Relaxed structures from a DFT study of these cases:
- (benzene)(1,3-cyclohexadiene)ruthenium adsorbed on a full inhibitor layer of aniline (bound by aniline → C6H6N* + ½ H2; 4.5 per nm²) on bare TiN(100)
- the reaction [C6H6N]* + Ru(C6H6)(chd) → [C6H6N]Ru(C6H6)* + chd (Ru(C6H6)(chd) = (benzene)(1,3-cyclohexadiene)ruthenium) at a full inhibitor layer of aniline (bound by aniline → C6H6N* + ½ H2; 4.5 per nm²) on bare TiN(100)
- the reaction Ru(C6H6)(chd) → Ru(chd)* + C6H6* (Ru(C6H6)(chd) = (benzene)(1,3-cyclohexadiene)ruthenium) at a full inhibitor layer of aniline (bound by aniline → C6H6N* + ½ H2; 4.5 per nm²) on bare TiN(100)
- (benzene)(1,3-cyclohexadiene)ruthenium adsorbed on a full inhibitor layer of aniline (bound by aniline → C6H6N* + ½ H2; 4.5 per nm²), less one molecule per cell, on bare TiN(100)
- the reaction [C6H6N]* + Ru(C6H6)(chd) → [C6H6N]Ru(C6H6)* + chd (Ru(C6H6)(chd) = (benzene)(1,3-cyclohexadiene)ruthenium) at a full inhibitor layer of aniline (bound by aniline → C6H6N* + ½ H2; 4.5 per nm²), less one molecule per cell, on bare TiN(100)
- the reaction Ru(C6H6)(chd) → Ru(chd)* + C6H6* (Ru(C6H6)(chd) = (benzene)(1,3-cyclohexadiene)ruthenium) at a full inhibitor layer of aniline (bound by aniline → C6H6N* + ½ H2; 4.5 per nm²), less one molecule per cell, on bare TiN(100)

They can include metastable forms and reference structures, such as a clean host or a free molecule. Learned potentials proposed many of the starting structures, and made any amorphous part.

A slab (C54H56N87RuTi80), relaxed in r2SCAN+rVV10 with the first 80 atoms held:
278
Lattice="13.3585 0 0 0 13.3585 0 0 0 30" pbc="T T F"
N 0 0 6
N 6.679 0 6
Ti 4.676 0.668 6
Ti 11.355 0.668 6
N 2.672 1.336 6
N 9.351 1.336 6
Ti 0.668 2.004 6
Ti 7.347 2.004 6
N 5.343 2.672 6
N 12.023 2.672 6
Ti 3.34 3.34 6
Ti 10.019 3.34 6
N 1.336 4.008 6
N 8.015 4.008 6
Ti 6.011 4.676 6
Ti 12.691 4.676 6
N 4.008 5.343 6
N 10.687 5.343 6
Ti 2.004 6.011 6
Ti 8.683 6.011 6
N 0 6.679 6
N 6.679 6.679 6
Ti 4.676 7.347 6
Ti 11.355 7.347 6
N 2.672 8.015 6
N 9.351 8.015 6
Ti 0.668 8.683 6
Ti 7.347 8.683 6
N 5.343 9.351 6
N 12.023 9.351 6
Ti 3.34 10.019 6
Ti 10.019 10.019 6
N 1.336 10.687 6
N 8.015 10.687 6
Ti 6.011 11.355 6
Ti 12.691 11.355 6
N 4.008 12.023 6
N 10.687 12.023 6
Ti 2.004 12.691 6
Ti 8.683 12.691 6
Ti 0 0 8.112
Ti 6.679 0 8.112
N 4.676 0.668 8.112
N 11.355 0.668 8.112
Ti 2.672 1.336 8.112
Ti 9.351 1.336 8.112
N 0.668 2.004 8.112
N 7.347 2.004 8.112
Ti 5.343 2.672 8.112
Ti 12.023 2.672 8.112
N 3.34 3.34 8.112
N 10.019 3.34 8.112
Ti 1.336 4.008 8.112
Ti 8.015 4.008 8.112
N 6.011 4.676 8.112
N 12.691 4.676 8.112
Ti 4.008 5.343 8.112
Ti 10.687 5.343 8.112
N 2.004 6.011 8.112
N 8.683 6.011 8.112
Ti 0 6.679 8.112
Ti 6.679 6.679 8.112
N 4.676 7.347 8.112
N 11.355 7.347 8.112
Ti 2.672 8.015 8.112
Ti 9.351 8.015 8.112
N 0.668 8.683 8.112
N 7.347 8.683 8.112
Ti 5.343 9.351 8.112
Ti 12.023 9.351 8.112
N 3.34 10.019 8.112
N 10.019 10.019 8.112
Ti 1.336 10.687 8.112
Ti 8.015 10.687 8.112
N 6.011 11.355 8.112
N 12.691 11.355 8.112
Ti 4.008 12.023 8.112
Ti 10.687 12.023 8.112
N 2.004 12.691 8.112
N 8.683 12.691 8.112
N -0.001 0.008 10.241
Ti 4.691 0.654 10.226
Ti 11.346 0.657 10.235
N 2.677 1.329 10.246
N 9.353 1.334 10.243
Ti 0.685 2.03 10.215
Ti 7.355 1.987 10.23
N 5.343 2.676 10.241
N 12.015 2.676 10.241
Ti 3.32 3.344 10.227
Ti 9.99 3.368 10.236
N 1.339 4.008 10.25
Ti 6.055 4.689 10.233
Ti 12.716 4.684 10.218
N 4.008 5.342 10.244
N 10.684 5.347 10.249
Ti 1.963 6.001 10.226
Ti 8.647 6.004 10.223
Ti 4.695 7.332 10.222
Ti 11.382 7.326 10.224
N 2.677 8.006 10.239
N 9.359 8.011 10.248
Ti 0.677 8.69 10.231
Ti 7.347 8.677 10.228
N 12.017 9.349 10.239
N 5.338 9.358 10.24
Ti 3.311 10.031 10.223
Ti 9.991 10.045 10.226
Ti 12.724 11.341 10.221
Ti 6.053 11.367 10.236
N 4.015 12.02 10.246
N 10.689 12.023 10.243
Ti 1.992 12.677 10.228
Ti 8.652 12.679 10.221
N 6.677 0.001 10.259
N 8.016 4 10.257
N 0 6.687 10.252
N 6.677 6.684 10.259
N 1.338 10.685 10.257
N 8.015 10.68 10.258
Ti 9.356 1.333 12.243
Ti 5.351 2.652 12.221
Ti 12.03 2.665 12.223
Ti 3.999 5.351 12.239
Ti 2.654 8.03 12.235
Ti 9.348 8.019 12.233
Ti 5.352 9.336 12.218
Ti 12.041 9.342 12.227
Ti 3.996 12.032 12.243
Ti 13.352 13.356 12.229
N 4.65 0.666 12.333
Ti 2.652 1.346 12.269
N 0.659 1.991 12.316
N 7.35 1.983 12.31
N 3.364 3.34 12.34
N 6.009 4.678 12.331
N 12.676 4.664 12.303
Ti 10.682 5.365 12.277
N 8.691 6.022 12.327
N 4.648 7.35 12.324
N 11.349 7.361 12.308
N 0.674 8.695 12.33
N 7.349 8.679 12.329
N 3.359 10.016 12.334
N 10.031 10.002 12.321
N 12.683 11.359 12.347
Ti 10.689 12.037 12.255
N 2 12.701 12.347
N 8.705 12.693 12.327
N 11.361 0.673 12.39
N 10.028 3.342 12.355
N 2.01 6.016 12.356
N 6.014 11.349 12.353
Ti 1.362 3.996 12.494
Ti 8.028 3.993 12.509
Ti 0.002 6.638 12.47
Ti 6.658 6.678 12.507
Ti 1.358 10.698 12.529
Ti 8.05 10.683 12.526
Ti 6.664 13.348 12.542
H 10.779 11.039 14.215
H 9.862 2.101 14.439
H 4.934 4.734 14.412
H 2.989 8.6 14.386
N 6.577 0.202 14.501
H 3.103 1.979 14.467
N 1.238 3.883 14.457
N 7.885 3.909 14.476
N 13.247 6.659 14.464
N 6.549 6.875 14.5
N 8.13 10.702 14.513
N 1.42 10.773 14.519
H 5.162 11.269 14.533
H 11.151 4.991 14.614
H 7.119 1.007 14.809
H 0.664 4.648 14.825
H 7.203 4.593 14.792
H 7.156 7.621 14.832
H 0.626 7.242 14.857
H 7.209 10.609 14.937
H 1.071 11.648 14.904
C 10.978 5.994 15.022
C 2.236 1.769 15.101
C 12.058 6.898 15.111
C 10.384 11.348 15.178
C 1.262 2.782 15.266
C 2.42 8.703 15.309
C 9.372 2.226 15.402
C 4.98 5.228 15.379
C 8.367 3.202 15.544
H 8.942 5.595 15.527
C 5.817 6.356 15.539
C 1.677 9.881 15.525
C 9.024 11.108 15.467
C 5.197 11.797 15.482
C 9.754 6.298 15.614
C 5.91 13.012 15.568
C 11.862 8.081 15.845
H 3.039 13.265 15.799
C 2.249 0.641 15.916
H 12.689 8.776 15.942
H 12.328 11.861 15.888
H 3.15 6.855 16.092
C 11.291 11.707 16.165
H 10.59 0.746 16.335
C 0.306 2.599 16.287
H 3.696 3.78 16.291
C 9.577 7.482 16.313
C 2.589 7.754 16.307
H 12.915 3.37 16.441
C 10.648 8.361 16.444
C 9.826 1.495 16.488
C 4.317 4.653 16.457
H 4.099 10.276 16.514
C 4.607 11.228 16.606
C 5.94 0.291 16.826
C 5.902 6.898 16.841
H 8.632 7.698 16.795
C 1.204 10.094 16.837
C 8.629 11.272 16.815
C 1.288 0.479 16.907
H 6.471 1.231 16.917
C 7.887 3.447 16.851
H 7.13 4.211 16.997
H 6.495 7.794 16.997
H 10.537 9.273 17.016
H 0.651 11.001 17.048
C 0.321 1.471 17.086
H 7.589 11.106 17.079
C 10.886 11.839 17.486
H 12.175 6.195 17.608
C 2.059 7.959 17.576
H 1.332 12.982 17.568
C 4.454 5.181 17.735
C 9.312 1.722 17.758
H 10.906 4.035 17.767
C 1.393 9.154 17.836
C 9.542 11.616 17.794
C 4.664 11.865 17.839
H 12.932 1.371 17.867
C 8.356 2.721 17.931
C 5.247 6.314 17.911
C 5.327 13.089 17.931
H 2.19 7.211 18.346
H 11.596 12.109 18.26
C 12.115 5.665 18.549
H 9.659 1.133 18.598
C 11.413 4.44 18.635
H 3.945 4.724 18.574
H 8.18 6.142 18.682
H 4.198 11.417 18.708
H 0.997 9.354 18.826
H 9.199 11.712 18.819
H 5.374 0.252 18.881
H 7.962 2.933 18.919
H 5.357 6.753 18.896
H 9.56 8.28 19.056
H 13.232 7.166 19.643
C 12.727 6.211 19.705
C 8.585 6.402 19.655
C 11.277 3.803 19.889
C 9.353 7.584 19.862
H 10.666 2.914 19.971
Ru 10.582 5.873 20.152
H 8.13 4.544 20.629
C 8.545 5.536 20.796
C 12.629 5.54 20.953
C 11.904 4.336 21.055
C 9.946 7.672 21.163
H 10.692 8.454 21.293
H 13.062 5.985 21.84
H 11.793 3.842 22.01
C 8.281 6.106 22.176
H 7.211 6.329 22.291
C 9.127 7.365 22.4
H 8.492 8.224 22.655
H 8.516 5.347 22.925
H 9.804 7.225 23.247

A slab (C42H42N87Ti80), relaxed in r2SCAN+rVV10 with the first 80 atoms held:
251
Lattice="13.3585 0 0 0 13.3585 0 0 0 27.5" pbc="T T F"
N 0 0 6
N 6.679 0 6
Ti 4.676 0.668 6
Ti 11.355 0.668 6
N 2.672 1.336 6
N 9.351 1.336 6
Ti 0.668 2.004 6
Ti 7.347 2.004 6
N 5.343 2.672 6
N 12.023 2.672 6
Ti 3.34 3.34 6
Ti 10.019 3.34 6
N 1.336 4.008 6
N 8.015 4.008 6
Ti 6.011 4.676 6
Ti 12.691 4.676 6
N 4.008 5.343 6
N 10.687 5.343 6
Ti 2.004 6.011 6
Ti 8.683 6.011 6
N 0 6.679 6
N 6.679 6.679 6
Ti 4.676 7.347 6
Ti 11.355 7.347 6
N 2.672 8.015 6
N 9.351 8.015 6
Ti 0.668 8.683 6
Ti 7.347 8.683 6
N 5.343 9.351 6
N 12.023 9.351 6
Ti 3.34 10.019 6
Ti 10.019 10.019 6
N 1.336 10.687 6
N 8.015 10.687 6
Ti 6.011 11.355 6
Ti 12.691 11.355 6
N 4.008 12.023 6
N 10.687 12.023 6
Ti 2.004 12.691 6
Ti 8.683 12.691 6
Ti 0 0 8.112
Ti 6.679 0 8.112
N 4.676 0.668 8.112
N 11.355 0.668 8.112
Ti 2.672 1.336 8.112
Ti 9.351 1.336 8.112
N 0.668 2.004 8.112
N 7.347 2.004 8.112
Ti 5.343 2.672 8.112
Ti 12.023 2.672 8.112
N 3.34 3.34 8.112
N 10.019 3.34 8.112
Ti 1.336 4.008 8.112
Ti 8.015 4.008 8.112
N 6.011 4.676 8.112
N 12.691 4.676 8.112
Ti 4.008 5.343 8.112
Ti 10.687 5.343 8.112
N 2.004 6.011 8.112
N 8.683 6.011 8.112
Ti 0 6.679 8.112
Ti 6.679 6.679 8.112
N 4.676 7.347 8.112
N 11.355 7.347 8.112
Ti 2.672 8.015 8.112
Ti 9.351 8.015 8.112
N 0.668 8.683 8.112
N 7.347 8.683 8.112
Ti 5.343 9.351 8.112
Ti 12.023 9.351 8.112
N 3.34 10.019 8.112
N 10.019 10.019 8.112
Ti 1.336 10.687 8.112
Ti 8.015 10.687 8.112
N 6.011 11.355 8.112
N 12.691 11.355 8.112
Ti 4.008 12.023 8.112
Ti 10.687 12.023 8.112
N 2.004 12.691 8.112
N 8.683 12.691 8.112
N -0.001 0.008 10.241
Ti 4.691 0.655 10.226
Ti 11.347 0.656 10.234
N 2.677 1.329 10.247
N 9.353 1.333 10.242
Ti 0.685 2.031 10.216
Ti 7.354 1.987 10.228
N 5.342 2.676 10.24
N 12.015 2.677 10.241
Ti 3.319 3.346 10.227
Ti 9.989 3.369 10.235
Ti 6.054 4.689 10.234
Ti 12.716 4.685 10.219
N 4.007 5.342 10.245
N 10.684 5.347 10.248
Ti 1.961 6.002 10.227
Ti 8.647 6.004 10.222
Ti 4.695 7.332 10.222
Ti 11.383 7.326 10.224
N 2.677 8.006 10.239
N 9.359 8.011 10.248
Ti 0.677 8.69 10.231
Ti 7.347 8.677 10.228
N 12.017 9.349 10.239
N 5.338 9.358 10.241
Ti 3.311 10.031 10.223
Ti 9.991 10.046 10.226
Ti 12.724 11.341 10.221
Ti 6.053 11.367 10.236
N 4.015 12.02 10.246
N 10.689 12.023 10.244
Ti 1.992 12.677 10.228
Ti 8.652 12.678 10.221
N 6.678 0.001 10.259
N 1.338 4.009 10.25
N 8.015 4 10.257
N 0 6.687 10.255
N 6.677 6.684 10.26
N 1.338 10.685 10.257
N 8.015 10.68 10.258
Ti 9.357 1.332 12.239
Ti 5.35 2.652 12.22
Ti 12.028 2.666 12.223
Ti 3.998 5.352 12.24
Ti 2.653 8.03 12.236
Ti 9.348 8.018 12.233
Ti 5.351 9.337 12.219
Ti 12.042 9.342 12.225
Ti 3.998 12.033 12.242
Ti 13.351 13.357 12.229
N 4.651 0.666 12.335
Ti 2.653 1.346 12.27
N 0.659 1.991 12.316
N 7.351 1.983 12.303
N 3.363 3.341 12.341
N 6.01 4.677 12.335
N 12.674 4.665 12.304
Ti 10.68 5.366 12.274
N 8.69 6.021 12.325
N 4.647 7.35 12.324
N 11.35 7.361 12.309
N 0.674 8.696 12.332
N 7.349 8.679 12.329
N 3.359 10.016 12.334
N 10.031 10 12.318
N 12.684 11.359 12.346
Ti 10.69 12.037 12.259
N 2 12.701 12.347
N 8.706 12.693 12.325
N 11.361 0.673 12.389
N 10.027 3.342 12.352
N 2.008 6.017 12.36
N 6.014 11.349 12.357
Ti 1.359 3.997 12.493
Ti 8.028 3.989 12.512
Ti 13.355 6.64 12.487
Ti 6.659 6.677 12.503
Ti 1.36 10.7 12.529
Ti 8.05 10.682 12.526
Ti 6.667 13.352 12.538
H 10.79 10.992 14.201
H 9.898 2.107 14.423
H 4.95 4.731 14.418
H 2.987 8.601 14.385
N 6.605 0.233 14.499
H 3.122 2.017 14.458
N 1.223 3.88 14.46
N 7.892 3.89 14.478
N 13.22 6.665 14.476
N 6.55 6.885 14.496
N 8.139 10.705 14.514
N 1.429 10.782 14.518
H 11.073 5.042 14.574
H 5.167 11.32 14.552
H 7.147 1.044 14.791
H 7.183 4.543 14.801
H 0.627 4.627 14.825
H 7.148 7.64 14.824
H 0.618 7.211 14.887
H 7.219 10.627 14.944
H 1.088 11.661 14.901
C 10.934 6.035 15.02
C 2.265 1.787 15.097
C 12.045 6.893 15.158
C 10.402 11.344 15.152
C 1.267 2.778 15.265
C 2.431 8.715 15.315
C 9.464 2.282 15.404
C 4.996 5.228 15.383
H 8.878 5.691 15.481
C 5.825 6.363 15.536
C 1.691 9.895 15.528
C 9.04 11.128 15.453
C 5.226 11.845 15.501
C 8.436 3.231 15.551
C 9.717 6.354 15.616
C 5.956 13.05 15.579
H 12.354 11.86 15.838
H 3.114 13.302 15.79
C 2.308 0.659 15.91
C 11.894 8.032 15.968
H 3.164 6.872 16.104
H 12.744 8.691 16.1
C 11.315 11.732 16.121
H 10.801 0.913 16.342
C 0.314 2.567 16.284
H 3.725 3.774 16.303
C 2.609 7.774 16.319
H 12.895 3.311 16.434
C 9.58 7.505 16.38
C 10.016 1.64 16.5
C 4.339 4.653 16.464
H 4.111 10.343 16.544
C 10.685 8.33 16.57
C 4.64 11.284 16.632
C 6.021 0.325 16.839
C 5.901 6.917 16.835
C 1.23 10.119 16.843
C 8.651 11.346 16.794
C 1.354 0.472 16.903
H 6.575 1.253 16.926
C 8 3.511 16.865
H 8.636 7.737 16.856
H 7.213 4.245 17.01
H 6.482 7.822 16.981
H 0.674 11.025 17.049
C 0.361 1.437 17.081
H 7.611 11.198 17.068
H 10.601 9.223 17.178
C 10.914 11.926 17.435
C 2.095 7.993 17.592
H 1.419 12.974 17.561
C 4.47 5.19 17.739
C 9.573 1.926 17.786
C 1.429 9.189 17.848
C 9.569 11.73 17.755
H 12.972 1.31 17.857
C 5.251 6.334 17.907
C 4.725 11.919 17.864
C 8.566 2.874 17.955
C 5.413 13.13 17.951
H 11.626 12.228 18.194
H 2.231 7.252 18.368
H 10.006 1.419 18.64
H 3.964 4.735 18.581
H 4.261 11.48 18.738
H 1.037 9.39 18.838
H 9.228 11.881 18.773
H 5.484 0.288 18.902
H 5.343 6.787 18.887
H 8.212 3.119 18.95

A slab (C54H56N87RuTi80), relaxed in r2SCAN+rVV10 with the first 80 atoms held:
278
Lattice="13.3585 0 0 0 13.3585 0 0 0 30" pbc="T T F"
N 0 0 6
N 6.679 0 6
Ti 4.676 0.668 6
Ti 11.355 0.668 6
N 2.672 1.336 6
N 9.351 1.336 6
Ti 0.668 2.004 6
Ti 7.347 2.004 6
N 5.343 2.672 6
N 12.023 2.672 6
Ti 3.34 3.34 6
Ti 10.019 3.34 6
N 1.336 4.008 6
N 8.015 4.008 6
Ti 6.011 4.676 6
Ti 12.691 4.676 6
N 4.008 5.343 6
N 10.687 5.343 6
Ti 2.004 6.011 6
Ti 8.683 6.011 6
N 0 6.679 6
N 6.679 6.679 6
Ti 4.676 7.347 6
Ti 11.355 7.347 6
N 2.672 8.015 6
N 9.351 8.015 6
Ti 0.668 8.683 6
Ti 7.347 8.683 6
N 5.343 9.351 6
N 12.023 9.351 6
Ti 3.34 10.019 6
Ti 10.019 10.019 6
N 1.336 10.687 6
N 8.015 10.687 6
Ti 6.011 11.355 6
Ti 12.691 11.355 6
N 4.008 12.023 6
N 10.687 12.023 6
Ti 2.004 12.691 6
Ti 8.683 12.691 6
Ti 0 0 8.112
Ti 6.679 0 8.112
N 4.676 0.668 8.112
N 11.355 0.668 8.112
Ti 2.672 1.336 8.112
Ti 9.351 1.336 8.112
N 0.668 2.004 8.112
N 7.347 2.004 8.112
Ti 5.343 2.672 8.112
Ti 12.023 2.672 8.112
N 3.34 3.34 8.112
N 10.019 3.34 8.112
Ti 1.336 4.008 8.112
Ti 8.015 4.008 8.112
N 6.011 4.676 8.112
N 12.691 4.676 8.112
Ti 4.008 5.343 8.112
Ti 10.687 5.343 8.112
N 2.004 6.011 8.112
N 8.683 6.011 8.112
Ti 0 6.679 8.112
Ti 6.679 6.679 8.112
N 4.676 7.347 8.112
N 11.355 7.347 8.112
Ti 2.672 8.015 8.112
Ti 9.351 8.015 8.112
N 0.668 8.683 8.112
N 7.347 8.683 8.112
Ti 5.343 9.351 8.112
Ti 12.023 9.351 8.112
N 3.34 10.019 8.112
N 10.019 10.019 8.112
Ti 1.336 10.687 8.112
Ti 8.015 10.687 8.112
N 6.011 11.355 8.112
N 12.691 11.355 8.112
Ti 4.008 12.023 8.112
Ti 10.687 12.023 8.112
N 2.004 12.691 8.112
N 8.683 12.691 8.112
N 13.354 0.004 10.238
Ti 4.701 0.655 10.24
Ti 11.336 0.654 10.226
N 2.681 1.328 10.237
N 9.347 1.345 10.238
Ti 0.683 2.026 10.218
Ti 7.336 2.003 10.225
N 5.335 2.679 10.244
N 12.015 2.678 10.24
Ti 3.317 3.347 10.228
Ti 9.986 3.368 10.206
Ti 6.044 4.688 10.227
Ti 12.729 4.689 10.221
N 4.004 5.343 10.247
N 10.683 5.349 10.237
Ti 1.963 5.999 10.226
Ti 8.636 6.008 10.22
Ti 4.698 7.33 10.217
Ti 11.383 7.33 10.215
N 2.68 8.007 10.239
N 9.355 8.003 10.233
Ti 0.678 8.678 10.234
Ti 7.349 8.683 10.222
N 12.021 9.34 10.234
N 5.341 9.36 10.242
Ti 3.317 10.032 10.22
Ti 9.985 10.021 10.208
Ti 12.729 11.33 10.206
Ti 6.063 11.375 10.234
N 4.017 12.023 10.243
N 10.692 12.01 10.233
Ti 1.989 12.682 10.225
N 6.686 0.006 10.279
N 1.339 4.007 10.254
N 8.006 4.012 10.254
N 0.001 6.684 10.26
N 6.674 6.687 10.258
N 1.344 10.679 10.255
N 8.023 10.688 10.268
Ti 8.666 12.698 10.263
Ti 5.339 2.664 12.233
Ti 12.043 2.682 12.216
Ti 3.997 5.351 12.247
Ti 10.677 5.354 12.222
Ti 2.665 8.028 12.226
Ti 9.343 8.012 12.224
Ti 5.351 9.349 12.225
Ti 12.059 9.309 12.223
Ti 10.742 11.883 12.241
Ti 3.989 12.03 12.24
Ti 0.014 13.351 12.224
N 11.364 0.681 12.302
Ti 2.655 1.341 12.252
Ti 9.308 1.463 12.278
N 0.649 1.986 12.335
N 7.337 2.027 12.348
N 3.355 3.34 12.336
N 10.027 3.374 12.319
N 5.987 4.684 12.336
N 12.681 4.675 12.326
N 2.011 6.014 12.345
N 8.686 6.023 12.345
N 11.336 7.344 12.325
N 4.638 7.35 12.31
N 7.352 8.675 12.309
N 3.364 10.005 12.335
N 10.05 9.989 12.33
N 12.69 11.339 12.339
N 6.016 11.351 12.347
N 2.004 12.703 12.341
N 4.659 0.67 12.362
N 0.676 8.684 12.361
Ti 1.363 3.989 12.499
Ti 7.985 4.061 12.543
Ti 13.33 6.643 12.516
Ti 6.633 6.709 12.537
Ti 8.035 10.642 12.533
Ti 1.365 10.702 12.509
N 8.754 12.718 12.457
Ti 6.645 13.311 12.56
Ru 10.295 0.257 14.093
H 3.077 1.837 14.338
H 11.473 4.633 14.348
H 9.71 8.373 14.396
N 1.331 3.873 14.481
N 8.03 4.176 14.512
H 4.652 4.97 14.49
N 13.202 6.705 14.517
N 6.443 6.989 14.477
H 2.262 8.408 14.511
N 8.054 10.513 14.488
N 1.5 10.96 14.486
H 4.94 11.183 14.543
H 5.995 2.431 14.563
N 6.614 13.292 14.561
H 13.088 0.602 14.839
H 8.683 4.909 14.782
H 7.115 7.676 14.811
H 7.588 11.35 14.829
H 1.391 11.932 14.757
H 7.256 0.658 14.882
H 0.86 4.677 14.888
H 0.436 7.441 14.895
C 12.138 0.244 15.246
C 2.356 1.774 15.157
C 11.581 5.07 15.336
C 9.211 8.554 15.348
H 12.701 11.536 15.345
C 1.508 2.879 15.398
C 4.671 5.582 15.391
C 6.256 2.86 15.527
C 12.492 6.13 15.538
C 5.602 6.63 15.5
C 2.08 8.839 15.492
C 8.404 9.695 15.523
C 5.165 11.58 15.529
H 11.501 2.298 15.622
C 7.321 3.773 15.613
C 1.677 10.179 15.592
H 10.514 10.894 15.591
C 11.251 1.249 15.697
C 6.037 12.683 15.65
C 12.149 12.267 15.935
H 3.213 13.308 15.896
C 9.677 12.791 16.048
C 2.522 0.763 16.098
C 9.96 0.808 16.139
H 10.172 3.716 16.195
H 10.136 6.85 16.224
C 10.74 11.745 16.237
H 8.662 12.483 16.258
H 9.185 1.538 16.362
H 3.295 4.293 16.392
C 10.894 4.496 16.398
C 9.526 7.72 16.409
H 4.709 1.802 16.543
C 3.954 5.144 16.496
H 2.598 7.034 16.478
H 4.078 10.032 16.517
C 5.541 2.483 16.649
C 2.292 8.06 16.611
C 4.678 10.921 16.648
C 0.876 2.932 16.662
C 5.694 7.277 16.751
H 6.372 8.114 16.848
C 7.995 9.977 16.845
H 0.244 3.784 16.892
C 7.615 4.292 16.892
C 12.661 6.567 16.874
C 1.501 10.689 16.895
H 12.7 12.404 16.872
H 8.376 5.059 16.981
H 7.387 10.851 17.027
H 1.233 11.729 17.005
C 6.365 13.087 16.964
H 7.055 0.55 17.1
H 13.325 7.4 17.068
C 1.875 0.832 17.326
H 10.685 11.358 17.262
C 1.064 1.934 17.6
C 11.104 4.916 17.705
C 4.119 5.744 17.737
C 9.094 8.006 17.697
C 4.983 6.83 17.847
C 5.879 2.962 17.907
C 12.002 5.96 17.926
C 2.106 8.578 17.888
C 8.343 9.159 17.903
C 4.969 11.374 17.931
C 6.919 3.879 18.014
C 1.705 9.904 18.015
H 2.049 0.069 18.074
C 5.814 12.469 18.075
H 10.564 4.455 18.524
H 9.351 7.347 18.517
H 0.578 2.022 18.566
H 3.577 5.371 18.598
H 5.315 2.654 18.779
H 5.108 7.337 18.798
H 2.276 7.956 18.758
H 4.562 10.862 18.794
H 12.175 6.324 18.933
H 7.993 9.415 18.898
H 11.482 1.355 18.993
H 7.168 4.312 18.978
H 1.57 10.342 18.998
H 6.071 12.838 19.062
C 11.186 0.358 19.301
H 9.085 0.805 19.266
H 13.202 12.982 19.401
C 9.839 0.048 19.451
C 12.152 12.742 19.526
C 9.459 12.122 19.821
C 11.772 11.456 19.897
H 8.408 11.877 19.921
C 10.425 11.147 20.044
H 12.522 10.692 20.057
H 10.129 10.142 20.318
